Relaxed structures from a DFT study of one Ga atom on free-standing pristine monolayer 1H-WS2

They can include metastable forms and reference structures, such as a clean host or a free molecule. Learned potentials proposed many of the starting structures, and made any amorphous part.

A slab (GaS54W27, net moment 1 μB), relaxed in r2SCAN+rVV10:
82
Lattice="14.2655 8.2362 0 -14.2655 8.2362 0 0 0 17" pbc="T T F"
S -6.344 3.663 5.939
S -3.177 3.664 5.941
S -0.002 3.661 5.942
S 3.176 3.662 5.941
S 6.343 3.664 5.939
S -11.094 6.405 5.943
S -7.929 6.41 5.94
S -4.759 6.406 5.937
S -1.587 6.403 5.94
S 1.585 6.404 5.94
S 4.756 6.407 5.937
S 7.927 6.409 5.939
S 11.093 6.406 5.942
S -3.172 9.15 5.938
S -0.002 9.146 5.939
S 3.169 9.149 5.938
S -9.506 9.155 5.938
S -6.339 9.153 5.938
S 6.337 9.154 5.937
S 9.504 9.155 5.94
S -4.754 11.897 5.94
S -1.584 11.891 5.94
S 1.582 11.89 5.938
S 4.75 11.897 5.94
S -1.592 0.92 5.951
S 1.589 0.922 5.954
S -0.003 14.634 5.955
W -3.189 1.84 7.503
W -0.005 1.842 7.503
W -7.929 4.578 7.499
W -4.762 4.58 7.501
W -1.588 4.575 7.503
W 1.586 4.575 7.503
W 4.759 4.58 7.501
W 7.927 4.579 7.5
W -12.67 7.317 7.502
W -9.51 7.328 7.502
W -6.342 7.322 7.499
W -3.174 7.32 7.499
W -0.002 7.317 7.5
W 3.171 7.319 7.499
W 6.339 7.323 7.499
W 9.508 7.324 7.503
W 12.666 7.321 7.503
W -11.074 10.076 7.503
W -7.922 10.069 7.501
W -4.754 10.067 7.499
W -1.588 10.061 7.501
W 1.584 10.062 7.501
W 4.753 10.067 7.499
W 7.918 10.069 7.501
W -3.168 12.808 7.503
W 0.001 12.786 7.503
W 3.163 12.807 7.502
S -1.593 0.92 9.063
S 1.589 0.922 9.059
S -6.346 3.664 9.061
S -3.181 3.671 9.063
S -0.002 3.669 9.067
S 3.179 3.669 9.063
S 6.344 3.666 9.061
S -11.088 6.402 9.065
S -7.926 6.409 9.06
S -4.76 6.409 9.061
S -1.588 6.407 9.061
S 1.585 6.408 9.061
S 4.756 6.409 9.061
S 7.923 6.408 9.061
S 11.086 6.402 9.066
S -3.173 9.148 9.061
S -0.002 9.144 9.061
S 3.171 9.148 9.06
S -9.497 9.155 9.065
S -6.337 9.152 9.06
S 6.335 9.153 9.06
S 9.495 9.154 9.064
S -4.757 11.895 9.06
S -1.589 11.884 9.065
S 1.588 11.883 9.066
S 4.752 11.895 9.06
S -0.003 14.633 9.056
Ga 0.014 16.454 11.063

A slab (GaS54W27, net moment 1 μB), relaxed in r2SCAN+rVV10:
82
Lattice="14.2655 8.2362 0 -14.2655 8.2362 0 0 0 17" pbc="T T F"
S -1.566 0.904 6.018
S 0.018 3.648 6.018
S -6.326 3.652 5.988
S -3.157 3.652 5.992
S 3.193 3.652 5.992
S -7.912 6.397 5.988
S -4.741 6.397 5.988
S -1.571 6.39 5.993
S 1.607 6.39 5.993
S 4.777 6.397 5.988
S 7.948 6.397 5.988
S -12.663 9.14 6.019
S -9.494 9.146 5.993
S -6.324 9.141 5.985
S -3.152 9.138 5.984
S 0.018 9.135 5.988
S 3.188 9.138 5.984
S 6.36 9.141 5.984
S 9.531 9.146 5.993
S -7.903 11.888 5.988
S -4.735 11.886 5.984
S -1.567 11.881 5.988
S 1.603 11.881 5.988
S 4.771 11.886 5.985
S -3.146 14.63 5.993
S 0.018 14.625 5.992
S 3.182 14.63 5.993
W -6.326 7.313 7.547
W -3.156 7.313 7.549
W 3.192 7.313 7.549
W 6.362 7.313 7.547
W -7.903 10.057 7.549
W -4.737 10.055 7.545
W -1.568 10.05 7.547
W 1.604 10.05 7.547
W 4.773 10.055 7.545
W 7.939 10.057 7.549
W -6.317 12.802 7.547
W -3.153 12.796 7.549
W 3.189 12.796 7.549
W 6.354 12.802 7.547
W -3.168 1.837 7.56
W 0.018 1.819 7.573
W -4.744 4.569 7.553
W -1.591 4.569 7.56
W 1.627 4.569 7.56
W 4.781 4.569 7.553
W -9.494 7.311 7.552
W 0.018 7.307 7.552
W 9.531 7.311 7.552
W -11.061 10.073 7.56
W 0.018 12.792 7.553
W -1.559 15.523 7.56
W 1.595 15.523 7.56
S -3.172 3.661 9.126
S 0.018 3.687 9.119
S 3.208 3.661 9.126
S -7.907 6.395 9.109
S -4.744 6.403 9.11
S -1.575 6.405 9.114
S 1.611 6.405 9.114
S 4.781 6.402 9.11
S 7.944 6.395 9.109
S -12.629 9.121 9.119
S -9.479 9.142 9.114
S -6.32 9.141 9.108
S -3.154 9.141 9.108
S 0.018 9.14 9.109
S 3.19 9.141 9.108
S 6.356 9.141 9.108
S 9.516 9.142 9.114
S 12.666 9.121 9.119
S -7.897 11.888 9.11
S -4.737 11.883 9.108
S -1.57 11.875 9.11
S 1.606 11.875 9.11
S 4.774 11.883 9.109
S 7.933 11.888 9.11
S -3.157 14.619 9.114
S 0.018 14.608 9.126
S 3.193 14.619 9.114
Ga 0.018 1.819 11.016

A slab (GaS54W27, net moment 1 μB), relaxed in r2SCAN+rVV10:
82
Lattice="14.2655 8.2362 0 -14.2655 8.2362 0 0 0 17" pbc="T T F"
S 1.575 6.677 6.846
S 12.317 8.942 6.821
S -9.281 9.007 6.846
S 0.044 3.901 6.916
S -7.853 6.327 6.923
S -4.727 6.364 6.936
S 4.699 6.387 6.937
S 7.832 6.352 6.93
S -1.587 6.466 6.933
S -12.45 9.07 6.916
S -6.275 9.095 6.926
S 6.266 9.124 6.927
S 9.344 9.081 6.921
S -3.166 9.152 6.928
S 3.154 9.237 6.926
S -0.032 9.254 6.923
S -4.817 11.847 6.927
S -7.97 11.858 6.937
S -1.626 11.918 6.93
S 1.562 11.943 6.936
S 4.758 11.9 6.928
S 7.923 11.851 6.93
S -3.314 14.533 6.92
S 3.22 14.611 6.933
S -3.168 3.624 6.956
S 3.07 3.604 6.999
S -0.031 14.662 6.955
Ga -0.725 1.411 8.501
W 1.294 2.578 8.502
W -4.756 4.531 8.5
W 4.715 4.553 8.5
W -1.617 4.654 8.501
W 1.555 5.037 8.501
W -9.399 7.244 8.501
W -6.296 7.269 8.5
W -3.165 7.332 8.5
W 6.268 7.295 8.5
W 9.393 7.254 8.499
W 3.156 7.427 8.5
W -0.011 7.457 8.5
W -10.711 9.81 8.501
W -7.841 10.002 8.5
W -4.746 10.033 8.5
W 7.833 10.023 8.5
W 10.886 9.984 8.5
W -1.614 10.109 8.5
W 1.562 10.131 8.5
W 4.73 10.092 8.5
W -6.4 12.764 8.5
W -3.254 12.754 8.5
W -0.04 12.834 8.5
W 3.182 12.811 8.5
W 6.362 12.767 8.5
W -1.762 15.418 8.5
W 1.636 15.491 8.501
S -3.168 3.624 10.045
S 3.072 3.604 10.002
S -0.031 14.662 10.045
S 0.045 3.902 10.087
S -7.853 6.327 10.077
S -4.727 6.364 10.065
S 4.7 6.387 10.062
S 7.832 6.352 10.069
S -1.587 6.466 10.068
S -12.449 9.07 10.087
S -6.275 9.095 10.074
S 6.266 9.123 10.072
S 9.343 9.081 10.079
S -3.167 9.153 10.072
S 3.154 9.237 10.074
S -0.032 9.254 10.078
S -4.817 11.847 10.072
S -7.97 11.859 10.062
S -1.627 11.918 10.07
S 1.562 11.943 10.065
S 4.758 11.9 10.072
S 7.923 11.851 10.07
S -3.315 14.533 10.079
S 3.221 14.611 10.068
S 1.575 6.678 10.155
S 12.316 8.941 10.179
S -9.28 9.007 10.155

A slab (GaS54W27, net moment 1 μB), relaxed in r2SCAN+rVV10:
82
Lattice="14.2655 8.2362 0 -14.2655 8.2362 0 0 0 17" pbc="T T F"
S -0.255 14.396 5.879
S 1.657 1.226 5.952
S 12.602 9.186 6.091
S -3.202 3.681 6.197
S -0.019 3.74 6.156
S 3.216 3.718 6.219
S 6.348 3.675 6.241
S -7.895 6.38 6.188
S -4.756 6.396 6.224
S -1.597 6.413 6.216
S 1.596 6.415 6.231
S 7.896 6.411 6.235
S 11.005 6.387 6.151
S -6.332 9.145 6.236
S -3.192 9.12 6.222
S -0.004 9.119 6.218
S 3.187 9.136 6.246
S -9.461 9.168 6.207
S 9.457 9.154 6.206
S -1.666 11.796 6.161
S 1.616 11.844 6.195
S -4.788 11.883 6.218
S 4.736 11.911 6.245
S 4.764 6.421 6.25
S 6.32 9.16 6.251
S 7.892 11.902 6.25
S -11.217 6.481 6.535
Ga 1.007 15.848 6.951
W -0.057 1.868 7.637
W 12.639 7.327 7.62
W 11.073 10.066 7.73
W -0.047 12.694 7.667
W -3.182 12.801 7.744
W 3.232 1.872 7.752
W -7.951 4.602 7.815
W -4.764 4.574 7.789
W -1.597 4.579 7.761
W 1.587 4.574 7.77
W 4.769 4.595 7.811
W 7.925 4.584 7.801
W -6.327 7.308 7.791
W -3.176 7.304 7.794
W -0.009 7.304 7.789
W 3.175 7.317 7.812
W 6.338 7.331 7.818
W 9.498 7.32 7.771
W -9.396 7.365 7.78
W -1.604 10.03 7.776
W 1.578 10.034 7.787
W -7.906 10.077 7.801
W -4.753 10.059 7.792
W 4.746 10.075 7.82
W 7.909 10.069 7.803
W 3.144 12.746 7.836
W -11.631 7.027 9.119
S 0.173 14.602 9.073
S 1.583 0.939 9.221
S 12.697 9.12 9.226
S -3.169 3.636 9.325
S -0.013 3.615 9.292
S 3.171 3.664 9.347
S 9.525 9.152 9.334
S -4.739 11.904 9.344
S -1.597 11.886 9.304
S 1.527 11.874 9.332
S -3.11 14.655 9.28
S -6.351 3.667 9.361
S -7.921 6.422 9.381
S -4.753 6.391 9.363
S -1.589 6.381 9.351
S 1.574 6.384 9.354
S 4.758 6.412 9.385
S 7.944 6.414 9.366
S -6.323 9.146 9.359
S -3.174 9.136 9.357
S -0.015 9.13 9.351
S 3.158 9.144 9.374
S -9.487 9.164 9.381
S 6.338 9.164 9.382
S -7.911 11.902 9.373
S 4.727 11.927 9.397
S -11.125 6.521 11.121

A slab (GaS54W27, net moment 1 μB), relaxed in r2SCAN+rVV10:
82
Lattice="14.2655 8.2362 0 -14.2655 8.2362 0 0 0 17" pbc="T T F"
S -1.586 0.915 6.018
S 1.589 0.918 5.992
S -6.345 3.663 5.988
S -3.175 3.655 5.993
S 0.003 3.655 5.993
S 3.173 3.663 5.988
S 6.344 3.663 5.987
S -11.099 6.412 5.993
S -7.928 6.407 5.984
S -4.757 6.404 5.984
S -1.586 6.4 5.987
S 1.584 6.404 5.984
S 4.756 6.407 5.984
S 7.926 6.412 5.993
S 11.095 6.407 6.018
S -3.171 9.147 5.988
S -0.001 9.147 5.988
S -9.508 9.154 5.988
S -6.339 9.152 5.984
S 3.167 9.152 5.984
S 6.335 9.154 5.988
S 9.504 9.154 5.992
S -4.75 11.896 5.993
S -1.586 11.891 5.991
S 1.578 11.896 5.993
S 4.749 11.899 5.987
S -0.002 14.643 6.018
W -7.93 4.579 7.546
W -4.76 4.579 7.549
W 1.588 4.579 7.549
W 4.758 4.579 7.546
W -9.507 7.323 7.549
W -6.341 7.321 7.545
W -3.172 7.316 7.546
W 0 7.316 7.546
W 3.169 7.321 7.545
W 6.335 7.323 7.549
W -7.921 10.068 7.546
W -4.757 10.062 7.549
W 1.585 10.062 7.548
W 4.749 10.068 7.546
W 0.022 1.834 7.56
W 3.176 1.835 7.553
W -1.586 4.573 7.552
W 7.926 4.577 7.552
W -12.665 7.339 7.56
W 9.493 7.339 7.56
W 12.679 7.322 7.573
W -1.586 10.058 7.553
W 7.917 10.071 7.553
W 11.071 10.07 7.56
W -3.163 12.789 7.56
W -0.009 12.789 7.56
W 3.167 12.813 7.552
S 1.604 0.926 9.126
S -1.586 0.953 9.121
S -6.349 3.668 9.11
S -3.18 3.671 9.113
S 0.007 3.67 9.113
S 3.176 3.668 9.11
S 6.34 3.661 9.108
S -11.083 6.408 9.113
S -7.924 6.407 9.108
S -4.758 6.407 9.108
S -1.586 6.405 9.108
S 1.586 6.407 9.108
S 4.752 6.407 9.108
S 7.911 6.408 9.113
S 11.062 6.387 9.119
S -6.341 9.149 9.108
S -3.175 9.141 9.109
S 0.002 9.141 9.109
S 3.169 9.149 9.108
S -9.501 9.154 9.109
S 6.328 9.154 9.109
S 9.489 9.163 9.126
S -4.761 11.885 9.113
S -1.586 11.874 9.126
S 1.588 11.884 9.113
S 4.753 11.897 9.108
S 0.031 14.623 9.118
Ga -1.586 15.553 11.016
